Relaxed surfaces of Sc3HfSi8 (Pmm2)

Miller indices refer to the conventional cell with roughly a = 3.6 Å, b = 3.7 Å, c = 14.5 Å. A slab's termination, or an adsorbate's site, needn't be the most stable one. Unless it was free, the lattice is the bulk crystal's, which may come from another functional.

A (001) slab (1 Hf, 3 Sc and 8 Si atoms), relaxed in LDA with the first 4 atoms held:
12
Lattice="3.6178 0 0 0 3.6798 0 0 0 27.0605" pbc="T T F"
Si 1.809 0 12.494
Si 0 1.84 12.492
Hf 1.809 1.84 14.576
Si 0 0 15.28
Sc 1.809 0 7.649
Si 0 1.84 8.169
Si 1.809 1.84 9.733
Sc 0 0 10.397
Si 1.809 0 16.879
Sc 0 1.84 17.458
Si 0 0 19.586
Si 1.809 1.84 19.586

A (001) slab (1 Hf, 3 Sc and 8 Si atoms), relaxed in LDA with the first 4 atoms held:
12
Lattice="3.6178 0 0 0 3.6798 0 0 0 27.0568" pbc="T T F"
Si 1.809 1.84 11.791
Sc 0 0 12.495
Si 1.809 0 14.594
Si 0 1.84 14.592
Si 0 0 7.486
Si 1.809 1.84 7.498
Sc 1.809 0 9.598
Si 0 1.84 10.25
Hf 1.809 1.84 16.678
Si 0 0 17.363
Si 1.809 0 18.958
Sc 0 1.84 19.472

A (102) slab (4 Hf, 12 Sc and 32 Si atoms), relaxed in LDA with the first 20 atoms held:
48
Lattice="3.6798 0 0 0 15.8965 0 0 0 27.0065" pbc="T T F"
Si 1.84 7.286 11.073
Si 0 15.249 11.08
Sc 1.84 4.595 11.728
Sc 0 12.557 11.735
Hf 1.84 1.206 12.028
Sc 0 9.156 12.028
Si 0 6.468 12.686
Si 1.84 14.424 12.69
Si 1.84 11.106 13.026
Si 0 3.233 13.064
Si 1.84 8.926 13.943
Si 0 1.009 13.959
Si 1.84 5.639 14.294
Si 0 13.602 14.302
Sc 1.84 2.948 14.95
Sc 0 10.91 14.957
Sc 0 7.509 15.25
Hf 1.84 15.456 15.249
Si 0 4.821 15.907
Si 1.84 12.777 15.911
Si 0 4.446 7.514
Si 1.84 12.548 7.472
Si 0 1.027 8.025
Si 1.84 8.983 8.249
Sc 1.84 6.208 8.359
Sc 0 14.265 8.371
Sc 0 10.903 8.718
Hf 1.84 2.917 8.865
Si 1.84 0.207 9.423
Si 0 7.999 9.417
Si 0 4.841 9.806
Si 1.84 12.798 9.774
Si 0 2.63 10.735
Si 1.84 10.602 10.676
Si 0 1.611 16.34
Si 1.84 9.504 16.299
Si 1.84 7.322 17.219
Si 0 15.288 17.167
Si 1.84 4.043 17.554
Si 0 11.966 17.553
Sc 1.84 1.216 18.276
Sc 0 9.225 18.275
Hf 1.84 13.825 18.457
Sc 0 5.85 18.606
Si 0 3.146 18.837
Si 1.84 11.203 18.957
Si 1.84 7.554 19.522
Si 0 15.444 19.495

A (113) slab (5 Hf, 15 Sc and 40 Si atoms), relaxed in LDA with the first 12 atoms held:
60
Lattice="5.1603 0 0 2.4487 16.1321 0 0 0 24.4718" pbc="T T F"
Si 5.292 8.043 12.027
Si 4.067 0.05 12.067
Sc 1.443 5.501 12.108
Hf 2.668 13.566 12.107
Si 2.755 3.04 12.232
Si 5.336 3.045 12.235
Si 3.98 11.121 12.24
Si 6.56 11.119 12.239
Sc 1.487 0.581 12.357
Si 4.024 6.087 12.428
Sc 2.712 8.66 12.365
Si 5.248 14.184 12.445
Si 4.028 2.549 7.391
Si 5.227 10.735 7.403
Sc 1.324 8.01 7.591
Hf 2.556 16.072 7.715
Si 2.696 0.614 7.77
Sc 1.415 3.024 7.802
Si 2.692 5.399 7.813
Si 5.313 5.422 7.819
Si 3.925 8.814 7.809
Sc 2.607 11.186 7.812
Si 3.894 13.594 7.809
Si 6.501 13.611 7.806
Si 1.442 1.26 9.78
Sc 3.99 6.778 9.772
Si 2.648 9.314 9.752
Hf 5.194 14.84 9.859
Si 2.698 4.27 9.979
Si 5.285 4.264 9.977
Si 3.918 12.365 9.979
Si 6.493 12.378 9.979
Sc 3.999 1.821 10.078
Si 1.403 7.327 10.142
Sc 5.224 9.915 10.077
Si 2.62 15.402 10.203
Si 2.758 6.832 14.309
Si 3.988 14.954 14.347
Sc 4.086 4.254 14.389
Hf 5.3 12.316 14.394
Si 2.826 1.816 14.46
Si 5.396 1.807 14.456
Si 4.029 9.868 14.452
Si 6.612 9.888 14.451
Si 1.508 4.863 14.727
Sc 5.329 7.382 14.713
Si 2.713 12.968 14.703
Sc 6.568 15.45 14.691
Hf 2.76 11.102 16.515
Si 2.746 0.611 16.596
Sc 1.592 3.008 16.623
Si 0.197 0.727 16.674
Si 5.361 5.278 16.681
Si 3.999 8.748 16.665
Si 1.473 8.782 16.663
Si 6.564 13.432 16.689
Sc 2.819 6.183 16.865
Sc 4.015 14.215 16.892
Si 4.146 3.163 16.993
Si 5.314 11.398 17.06

A (013) slab (4 Hf, 12 Sc and 32 Si atoms), relaxed in LDA with the first 24 atoms held:
48
Lattice="3.6178 0 0 0 17.9503 0 0 0 25.1624" pbc="T T F"
Si 0 4.045 10.407
Si 0 13.027 10.402
Sc 0 6.83 10.568
Si 0 9.719 10.649
Sc 0 15.818 10.559
Si 0 0.716 10.671
Si 1.809 8.517 11.586
Si 1.809 17.426 11.638
Hf 1.809 2.402 11.688
Sc 1.809 11.376 11.689
Si 1.809 14.164 11.849
Si 1.809 5.175 11.859
Si 0 6.308 13.309
Si 0 15.29 13.303
Sc 0 0.13 13.46
Sc 0 9.093 13.47
Si 0 2.979 13.572
Si 0 11.982 13.55
Si 1.809 1.738 14.539
Si 1.809 10.78 14.487
Hf 1.809 4.665 14.59
Sc 1.809 13.639 14.591
Si 1.809 7.438 14.761
Si 1.809 16.427 14.75
Si 0 1.831 7.668
Sc 0 4.485 7.695
Si 0 7.252 7.667
Si 0 10.879 7.699
Sc 0 13.533 7.678
Si 0 16.315 7.651
Si 1.809 6.16 8.639
Si 1.809 15.192 8.637
Hf 1.809 0.096 8.838
Sc 1.809 9.048 8.754
Si 1.809 2.852 8.936
Si 1.809 11.903 8.919
Si 0 8.622 16.216
Si 0 17.567 16.23
Sc 0 2.437 16.405
Sc 0 11.408 16.401
Si 0 5.255 16.5
Si 0 14.304 16.498
Hf 1.809 6.965 17.356
Si 1.809 0.638 17.465
Si 1.809 13.215 17.49
Sc 1.809 15.954 17.483
Si 1.809 4.215 17.56
Si 1.809 9.563 17.578

A (112) slab (5 Hf, 15 Sc and 40 Si atoms), relaxed in LDA with the first 21 atoms held:
60
Lattice="5.1603 0 0 -0.0877 15.0654 0 0 0 26.8546" pbc="T T F"
Si 0.044 11.704 11.393
Sc 2.624 12.366 11.634
Sc 1.356 9.204 11.855
Si 3.936 9.831 12.083
Si 0.088 6.795 12.35
Si 2.668 6.789 12.348
Si 3.98 3.809 12.634
Sc 1.4 4.377 12.841
Hf 0.131 1.228 13.066
Si 2.712 1.89 13.307
Si 1.356 13.896 13.565
Si 3.936 13.894 13.565
Si 2.668 10.821 13.817
Sc 0.088 11.482 14.058
Sc 3.98 8.321 14.279
Si 1.4 8.947 14.507
Si 0.131 5.906 14.771
Si 2.712 5.912 14.773
Si 1.443 2.925 15.058
Sc 4.024 3.493 15.265
Hf 2.755 0.345 15.49
Si 3.987 5.102 7.3
Sc 1.34 6.114 8.03
Si 3.912 7.315 7.979
Hf 0.007 2.917 8.35
Si 2.543 3.568 8.285
Si 1.398 8.97 8.565
Si 1.395 0.528 8.805
Si 3.933 0.557 8.822
Si 2.589 13.03 8.8
Sc -0.037 13.295 9.24
Sc 3.932 10.043 9.408
Si 1.376 11.099 9.507
Si 0.061 7.603 10.063
Si 2.69 7.601 10.072
Si 1.36 4.591 10.165
Sc 3.925 5.217 10.281
Hf 2.666 2.109 10.653
Si 0.082 2.722 10.912
Si 1.299 14.771 11.164
Si 3.883 14.778 11.166
Si 0.165 1.032 15.708
Si 1.397 13.007 15.941
Si 3.995 13.029 15.931
Si 0.126 9.947 16.255
Sc 2.703 10.601 16.557
Sc 1.449 7.461 16.709
Si 4.022 8.036 16.925
Si 2.735 5.045 17.124
Si 0.181 5.04 17.161
Si 4.038 1.831 17.58
Sc 1.495 2.591 17.687
Hf 0.136 14.548 17.792
Si 1.375 12.238 18.29
Si 3.992 12.286 18.275
Si 2.694 14.935 18.265
Si 2.775 8.929 18.778
Sc 0.211 9.722 18.879
Sc 4.03 6.526 19.076
Si 1.415 7.209 19.485

A (111) slab (5 Hf, 15 Sc and 40 Si atoms), relaxed in LDA with the first 24 atoms held:
60
Lattice="5.1603 0 0 2.5363 14.3876 0 0 0 27.6883" pbc="T T F"
Hf 2.668 3.136 11.681
Sc 6.516 10.332 11.681
Si 5.248 3.829 11.807
Si 3.936 10.988 11.8
Si 1.4 0.855 12.576
Si 3.98 0.857 12.576
Si 2.668 8.034 12.573
Si 5.248 8.04 12.574
Si 2.668 12.256 13.343
Si 3.98 5.145 13.358
Sc 1.4 5.739 13.466
Sc 5.248 12.948 13.469
Hf 5.292 2.674 14.219
Sc 3.98 9.869 14.219
Si 2.712 3.366 14.345
Si 6.56 10.525 14.338
Si 1.443 0.395 15.114
Si 4.024 0.393 15.114
Si 2.712 7.578 15.112
Si 5.292 7.572 15.111
Si 1.443 4.682 15.896
Si 5.292 11.793 15.881
Sc 4.024 5.277 16.004
Sc 2.712 12.486 16.007
Si 1.784 2.057 7.798
Si 2.576 12.856 7.868
Si 3.949 5.739 8.079
Si 5.014 0.763 8.169
Sc 1.333 6.617 8.445
Sc 5.081 13.913 8.406
Si 2.571 4.216 9.087
Hf 5.164 3.538 9.191
Sc 3.817 10.739 9.155
Si 6.379 11.507 9.159
Si 1.416 1.321 10.123
Si 2.621 8.452 10.094
Si 5.224 8.46 10.114
Si 3.862 1.299 10.183
Si 1.383 5.528 10.793
Si 5.167 12.738 10.783
Sc 2.588 13.396 10.824
Sc 3.94 6.161 10.885
Hf 2.753 2.249 16.717
Si 5.318 2.959 16.875
Sc 6.627 9.409 16.88
Si 4.047 10.056 16.904
Si 2.807 7.095 17.503
Si 5.258 7.098 17.547
Si 4.05 14.356 17.606
Si 6.6 14.381 17.621
Si 2.829 11.297 18.512
Sc 5.395 12.081 18.523
Sc 1.547 4.825 18.574
Si 4.121 4.118 18.684
Hf 5.388 1.763 19.127
Sc 4.107 8.915 19.288
Si 2.801 2.349 19.487
Si 1.6 7.687 19.482
Si 4.821 6.342 19.819
Si 6.625 9.974 19.841

A (103) slab (4 Hf, 12 Sc and 32 Si atoms), relaxed in LDA with the first 23 atoms held:
48
Lattice="3.6798 0 0 0 17.8365 0 0 0 27.7104" pbc="T T F"
Sc 0 5.592 11.649
Si 0 17.416 11.598
Si 0 2.829 11.81
Si 0 11.756 11.817
Sc 0 8.99 11.975
Si 0 15.067 12.076
Si 1.84 7.33 12.982
Hf 1.84 13.408 13.083
Si 1.84 1.724 13.242
Si 1.84 10.654 13.251
Sc 1.84 16.795 13.401
Si 1.84 5.02 13.49
Sc 0 3.39 14.52
Si 0 15.214 14.469
Si 0 0.628 14.681
Si 0 9.555 14.688
Sc 0 6.788 14.846
Si 0 12.866 14.947
Si 1.84 5.129 15.853
Hf 1.84 11.206 15.954
Si 1.84 8.452 16.122
Si 1.84 17.359 16.113
Sc 1.84 14.593 16.272
Si 1.84 9.65 7.782
Sc 0 7.875 8.746
Si 0 4.185 8.763
Sc 0 11.27 8.931
Si 1.84 5.771 9.029
Si 0 13.947 9.101
Si 0 17.42 9.267
Si 1.84 9.672 10.102
Si 1.84 12.887 10.32
Hf 1.84 15.654 10.278
Sc 1.84 1.17 10.376
Si 1.84 3.848 10.529
Si 1.84 7.425 10.685
Si 1.84 2.833 16.402
Si 0 12.945 17.371
Si 0 16.373 17.356
Sc 0 1.169 17.527
Si 0 7.365 17.605
Sc 0 4.55 17.769
Si 0 10.617 17.789
Si 1.84 2.697 18.712
Si 1.84 6.347 18.809
Hf 1.84 9.013 18.807
Sc 1.84 12.192 19.171
Si 0 10.519 20.137

A (110) slab (5 Hf, 15 Sc and 40 Si atoms), relaxed in LDA with the first 18 atoms held:
60
Lattice="5.1603 0 0 0 14.1544 0 0 0 27.8989" pbc="T T F"
Si 1.4 2.045 12.66
Si 3.98 2.047 12.66
Si 3.98 6.405 12.66
Sc 1.4 7.01 12.66
Sc 3.98 11.207 12.66
Si 1.4 11.874 12.66
Hf 0.131 4.128 13.949
Si 2.712 4.832 13.949
Si 0.131 9.107 13.949
Si 2.712 9.113 13.949
Si 0.131 13.398 13.949
Sc 2.712 14.102 13.949
Si 1.443 2.047 15.239
Si 4.024 2.045 15.239
Si 1.443 6.405 15.239
Sc 4.024 7.01 15.239
Sc 1.443 11.207 15.239
Si 4.024 11.874 15.239
Si 1.392 12.003 7.343
Sc 3.945 11.108 7.534
Si 2.632 2.864 8.446
Si 2.667 5.167 8.54
Si 0.015 13.285 8.653
Sc 2.59 14.119 8.773
Si 0.066 9.013 8.947
Hf 0.049 4.135 8.955
Si 2.654 9.078 8.956
Si 1.268 6.598 9.783
Sc 1.338 11.174 10.033
Sc 3.888 6.984 10.103
Si 3.928 11.787 10.061
Si 1.268 2.008 10.216
Si 4.018 1.99 10.225
Hf 2.681 4.144 11.284
Si 2.674 13.356 11.335
Sc 0.095 14.045 11.326
Si 0.131 4.925 11.363
Si 0.085 9.107 11.406
Si 2.687 9.114 11.419
Si 0.167 4.864 16.525
Si 0.156 9.109 16.493
Si 2.742 9.115 16.504
Hf 2.75 4.181 16.556
Si 2.729 13.305 16.585
Sc 0.179 14.069 16.621
Si 1.59 2.066 17.656
Si 3.985 2.081 17.665
Si 4.059 6.428 17.813
Sc 4.115 11.234 17.828
Sc 1.497 7.019 17.89
Si 1.56 11.722 18.116
Hf 0.271 4.097 19.021
Si 0.194 9.137 18.954
Si 2.77 9.181 18.959
Sc 2.809 14.133 19.041
Si 2.864 4.826 19.237
Si 0.241 1.298 19.437
Si 0.173 13.102 19.434
Sc 4.066 7.037 20.33
Si 1.435 6.034 20.559

A (101) slab (3 Hf, 9 Sc and 24 Si atoms), relaxed in LDA with the first 14 atoms held:
36
Lattice="3.6798 0 0 0 14.6094 0 0 0 25.5126" pbc="T T F"
Si 0 0.639 11.005
Si 0 7.934 11.002
Hf 1.84 2.656 11.521
Si 1.84 10.608 11.686
Si 0 4.862 12.084
Sc 0 12.767 12.238
Si 1.84 0.189 12.757
Si 1.84 7.48 12.753
Sc 0 9.514 13.273
Si 0 2.89 13.447
Si 1.84 11.637 13.816
Sc 1.84 4.999 13.987
Si 0 7.038 14.507
Si 0 14.353 14.51
Si 0 1.642 7.673
Hf 1.84 3.581 8.087
Si 1.84 11.818 8.104
Si 0 5.543 8.378
Sc 0 13.687 8.602
Si 1.84 1.102 9.204
Si 1.84 8.426 9.492
Sc 0 10.479 9.686
Si 0 3.795 9.955
Si 1.84 12.54 10.291
Sc 1.84 5.901 10.412
Hf 1.84 1.785 15.041
Si 1.84 9.717 15.222
Si 0 3.881 15.637
Sc 0 11.834 15.837
Si 1.84 13.929 16.069
Si 1.84 6.562 16.325
Sc 0 8.568 16.919
Si 0 1.99 17.046
Si 1.84 10.45 17.403
Sc 1.84 3.943 17.563
Si 0 5.937 17.777

A (110) slab (10 Hf, 30 Sc and 80 Si atoms), relaxed in LDA:
120
Lattice="5.1603 0 0 0 28.3088 0 0 0 27.8989" pbc="T T F"
Si 3.908 6.142 7.389
Si 1.339 11.828 7.497
Sc 1.294 7.057 7.603
Sc 3.902 11.178 7.602
Si 1.759 2.534 7.726
Si 0.072 27.317 8.234
Si 5.011 1.313 8.359
Sc 2.533 0.152 8.728
Si 2.539 4.828 8.665
Si 0.019 13.299 8.75
Si 2.625 18.806 8.674
Hf 5.132 4.185 8.872
Si 0.044 9.154 8.913
Si 2.567 9.167 8.865
Sc 2.578 14.028 8.882
Hf 0.039 18.173 8.942
Si 0.655 22.791 9.042
Si 3.781 23.949 9.485
Si 1.302 20.42 9.742
Si 3.822 26.282 9.733
Sc 1.272 25.309 9.934
Sc 3.877 21.111 9.989
Si 1.356 6.423 10.119
Sc 3.919 7.024 10.093
Si 3.912 16.146 10.127
Si 1.371 16.18 10.115
Si 1.414 2.167 10.172
Sc 1.328 11.246 10.208
Si 3.923 11.822 10.17
Si 3.843 2.159 10.256
Si 2.603 27.614 11.238
Sc 0.044 28.294 11.193
Hf 2.65 4.231 11.405
Si 0.064 4.912 11.412
Si 0.072 9.126 11.416
Si 2.669 9.138 11.389
Sc 0.091 14.04 11.43
Hf 2.665 18.271 11.394
Si 0.099 18.993 11.361
Si 0.165 23.245 11.397
Si 2.672 13.383 11.46
Si 2.637 23.204 11.454
Sc 3.955 25.384 12.461
Si 1.361 26.054 12.509
Si 1.403 16.182 12.636
Si 3.981 16.19 12.647
Si 3.971 20.553 12.591
Sc 1.399 21.134 12.56
Si 1.399 2.064 12.696
Si 3.991 2.058 12.692
Si 3.967 6.48 12.717
Sc 1.386 7.045 12.737
Sc 3.987 11.226 12.784
Si 1.406 11.878 12.803
Si 0.105 27.591 13.826
Hf 0.136 4.134 13.95
Hf 0.127 18.288 13.949
Si 2.706 19.014 13.927
Si 0.153 23.267 13.935
Si 2.751 23.297 13.92
Sc 2.686 28.252 13.864
Si 2.717 4.86 13.972
Si 0.11 9.112 13.964
Si 2.672 9.143 13.979
Sc 2.737 14.098 14.035
Si 0.158 13.436 14.073
Sc 1.436 25.381 15.115
Si 4.017 26.033 15.096
Si 1.432 16.213 15.207
Si 4.025 16.219 15.203
Si 1.456 20.635 15.182
Sc 4.037 21.2 15.162
Si 1.442 2.036 15.252
Si 4.021 2.028 15.263
Si 1.452 6.399 15.308
Sc 4.025 6.98 15.339
Sc 1.468 11.23 15.438
Si 4.062 11.9 15.39
Si 2.786 9.05 16.445
Si 2.751 27.537 16.439
Hf 2.758 4.116 16.505
Si 0.164 4.838 16.538
Si 0.098 9.091 16.502
Hf 2.773 18.386 16.494
Si 0.199 19.067 16.486
Si 0.191 23.28 16.483
Si 2.755 23.293 16.51
Sc 0.172 28.194 16.469
Si 2.82 13.459 16.661
Sc 0.219 14.14 16.706
Si 1.58 16.314 17.643
Si 4.009 16.322 17.727
Sc 4.096 25.4 17.691
Si 1.501 25.976 17.729
Si 1.512 1.992 17.772
Si 4.052 2.026 17.784
Si 4.067 20.578 17.78
Sc 1.504 21.178 17.806
Sc 1.546 6.957 17.91
Sc 4.151 11.154 17.965
Si 4.121 6.266 18.157
Si 1.601 12.128 18.166
Si 1.642 9.794 18.414
Si 4.769 8.637 18.857
Hf 0.224 4.019 18.957
Hf 0.292 18.339 19.027
Si 0.219 23.308 18.986
Si 2.856 23.322 19.034
Sc 2.845 28.182 19.017
Si 0.244 27.453 19.149
Si 2.798 4.651 19.225
Sc 2.891 14.306 19.171
Si 2.884 18.982 19.234
Si 0.413 15.467 19.54
Si 0.191 13.162 19.665
Si 3.664 16.688 20.173
Sc 4.129 21.212 20.296
Sc 1.521 25.332 20.297
Si 4.084 25.982 20.402
Si 1.515 20.296 20.51
